Relaxed surfaces of Nb2MnFe3 (P63/mmc)

Miller indices refer to the conventional cell with roughly a = 4.8 Å, c = 7.8 Å. A slab's termination, or an adsorbate's site, needn't be the most stable one. Unless it was free, the lattice is the bulk crystal's, which may come from another functional.

A (10-10) slab (12 Fe, 4 Mn and 8 Nb atoms, net moment 11.3 μB), relaxed in r2SCAN with the first 12 atoms held:
24
Lattice="4.8619 0 0 0 8.0624 0 0 0 21.8504" pbc="T T F"
Fe 2.431 6.047 6.057
Nb 0 4.599 6.335
Nb 0 7.494 6.335
Fe 1.184 2.016 6.838
Fe 3.678 2.016 6.838
Mn 2.431 4.052 7.555
Mn 2.431 8.041 7.555
Fe 1.18 6.047 8.306
Fe 3.682 6.047 8.306
Nb 0 0.495 8.988
Fe 2.431 2.016 9
Nb 0 3.536 8.988
Nb 2.431 4.502 10.374
Fe 0 6.047 10.353
Nb 2.431 7.592 10.374
Fe 1.213 2.016 11.066
Fe 3.649 2.016 11.066
Mn 0 4.068 11.872
Mn 0 8.025 11.872
Fe 1.313 6.047 12.471
Fe 3.549 6.047 12.471
Nb 2.431 0.533 12.994
Nb 2.431 3.498 12.994
Fe 0 2.016 13.243

A (10-10) slab (12 Fe, 4 Mn and 8 Nb atoms, net moment 11.5 μB), relaxed in r2SCAN with the first 12 atoms held:
24
Lattice="4.8619 0 0 0 8.0624 0 0 0 21.8504" pbc="T T F"
Fe 0 2.016 6.096
Nb 2.431 0.527 6.34
Nb 2.431 3.504 6.34
Fe 1.311 6.047 6.871
Fe 3.551 6.047 6.871
Mn 0 4.068 7.472
Mn 0 8.025 7.472
Fe 1.226 2.016 8.264
Fe 3.636 2.016 8.264
Nb 2.431 4.506 8.959
Fe 0 6.047 9
Nb 2.431 7.587 8.959
Nb 0 0.5 10.331
Nb 0 3.531 10.331
Fe 2.431 2.016 10.368
Fe 1.187 6.047 11.021
Fe 3.675 6.047 11.021
Mn 2.431 4.056 11.792
Mn 2.431 8.038 11.792
Fe 1.182 2.016 12.508
Fe 3.68 2.016 12.508
Nb 0 4.603 12.995
Nb 0 7.49 12.995
Fe 2.431 6.047 13.279

A (10-10) slab with H added as an adsorbate (24 Fe, 1 H, 8 Mn and 16 Nb atoms, net moment 22.3 μB), relaxed in r2SCAN with the first 24 atoms held:
49
Lattice="4.8619 8.0624 0 -4.8619 8.0624 0 0 0 21.8504" pbc="T T F"
Fe 0 2.016 6.096
Fe 0 10.078 6.096
Nb -2.431 8.589 6.34
Nb 2.431 8.589 6.34
Nb -2.431 11.567 6.34
Nb 2.431 11.567 6.34
Fe -3.551 6.047 6.871
Fe -1.311 6.047 6.871
Fe 1.311 6.047 6.871
Fe 3.551 6.047 6.871
Mn 0 4.068 7.472
Mn 0 8.025 7.472
Mn 0 12.131 7.472
Mn 0 16.088 7.472
Fe -3.636 10.078 8.264
Fe -1.226 10.078 8.264
Fe 1.226 10.078 8.264
Fe 3.636 10.078 8.264
Nb -2.431 4.506 8.959
Nb 2.431 4.506 8.959
Fe 0 6.047 9
Nb -2.431 7.587 8.959
Nb 2.431 7.587 8.959
Fe 0 14.109 9
Nb -0.001 0.5 10.33
Nb 0.002 3.531 10.317
Nb 0.002 8.562 10.317
Nb -0.001 11.594 10.33
Fe -2.435 10.079 10.364
Fe 2.427 10.077 10.364
Fe -1.18 6.047 11.008
Fe 1.18 6.047 11.039
Fe -1.194 14.109 11.018
Fe 1.19 14.109 11.045
Mn -2.432 4.057 11.784
Mn 2.408 4.052 11.793
Mn -2.432 8.036 11.784
Mn 2.408 8.042 11.793
Fe -1.156 2.021 12.466
Fe 1.203 2.004 12.53
Fe -1.156 10.072 12.466
Fe 1.203 10.089 12.53
Nb -0.059 4.582 13.004
Nb -0.059 7.512 13.004
Nb -0.041 12.657 12.994
Nb -0.041 15.561 12.994
Fe -2.52 6.047 13.266
Fe 2.43 6.047 13.28
H -0.858 6.047 14.144

A (10-10) slab with H added as an adsorbate (24 Fe, 1 H, 8 Mn and 16 Nb atoms, net moment 22.9 μB), relaxed in r2SCAN with the first 24 atoms held:
49
Lattice="4.8619 8.0624 0 -4.8619 8.0624 0 0 0 21.8504" pbc="T T F"
Fe -2.431 6.047 6.057
Fe 2.431 6.047 6.057
Nb 0 4.599 6.335
Nb 0 7.494 6.335
Nb 0 12.662 6.335
Nb 0 15.557 6.335
Fe -1.184 2.016 6.838
Fe 1.184 2.016 6.838
Fe -1.184 10.078 6.838
Fe 1.184 10.078 6.838
Mn -2.431 4.052 7.555
Mn 2.431 4.052 7.555
Mn -2.431 8.041 7.555
Mn 2.431 8.041 7.555
Fe -1.18 6.047 8.306
Fe 1.18 6.047 8.306
Fe -1.18 14.109 8.306
Fe 1.18 14.109 8.306
Nb 0 0.495 8.988
Nb 0 3.536 8.988
Nb 0 8.557 8.988
Fe -2.431 10.078 9
Fe 2.431 10.078 9
Nb 0 11.599 8.988
Nb -2.436 4.497 10.365
Nb 2.43 4.51 10.367
Fe -0.005 6.045 10.35
Nb -2.432 7.584 10.367
Nb 2.426 7.597 10.365
Fe -0.005 14.111 10.35
Fe -1.207 2.016 11.077
Fe 1.211 2.016 11.059
Fe -1.22 10.078 11.071
Fe 1.21 10.078 11.063
Mn -0.005 4.069 11.869
Mn -0.011 8.019 11.881
Mn -0.011 12.137 11.881
Mn -0.005 16.087 11.869
Fe 1.323 6.037 12.447
Fe -3.539 6.056 12.447
Fe -1.314 6.046 12.476
Fe 3.547 6.048 12.476
Nb -2.448 8.62 13.018
Nb 2.441 8.597 12.988
Nb -2.448 11.536 13.018
Nb 2.441 11.559 12.988
Fe 0.017 10.078 13.247
Fe -0.011 2.016 13.296
H -3.264 10.078 14.215

A (10-10) slab (24 Fe, 8 Mn and 16 Nb atoms, net moment 22.8 μB), relaxed in r2SCAN with the first 24 atoms held:
48
Lattice="4.8619 8.0624 0 -4.8619 8.0624 0 0 0 21.8504" pbc="T T F"
Fe 0 2.016 6.096
Fe 0 10.078 6.096
Nb -2.431 8.589 6.34
Nb 2.431 8.589 6.34
Nb -2.431 11.567 6.34
Nb 2.431 11.567 6.34
Fe -3.551 6.047 6.871
Fe -1.311 6.047 6.871
Fe 1.311 6.047 6.871
Fe 3.551 6.047 6.871
Mn 0 4.068 7.472
Mn 0 8.025 7.472
Mn 0 12.131 7.472
Mn 0 16.088 7.472
Fe -3.636 10.078 8.264
Fe -1.226 10.078 8.264
Fe 1.226 10.078 8.264
Fe 3.636 10.078 8.264
Nb -2.431 4.506 8.959
Nb 2.431 4.506 8.959
Fe 0 6.047 9
Nb -2.431 7.587 8.959
Nb 2.431 7.587 8.959
Fe 0 14.109 9
Nb 0.003 0.501 10.33
Nb 0.003 3.53 10.329
Nb 0.003 8.564 10.329
Nb 0.003 11.593 10.33
Fe -2.434 10.077 10.366
Fe 2.428 10.079 10.366
Fe -1.184 6.047 11.018
Fe 1.189 6.047 11.03
Fe -1.187 14.109 11.017
Fe 1.188 14.109 11.032
Mn -2.433 4.056 11.79
Mn 2.426 4.054 11.787
Mn -2.433 8.037 11.79
Mn 2.426 8.039 11.787
Fe -1.157 2.015 12.47
Fe 1.205 2.015 12.544
Fe -1.157 10.079 12.47
Fe 1.205 10.079 12.544
Nb -0.036 4.599 12.989
Nb -0.036 7.494 12.989
Nb -0.045 12.661 12.993
Nb -0.045 15.558 12.993
Fe -2.561 6.047 13.268
Fe 2.317 6.047 13.271
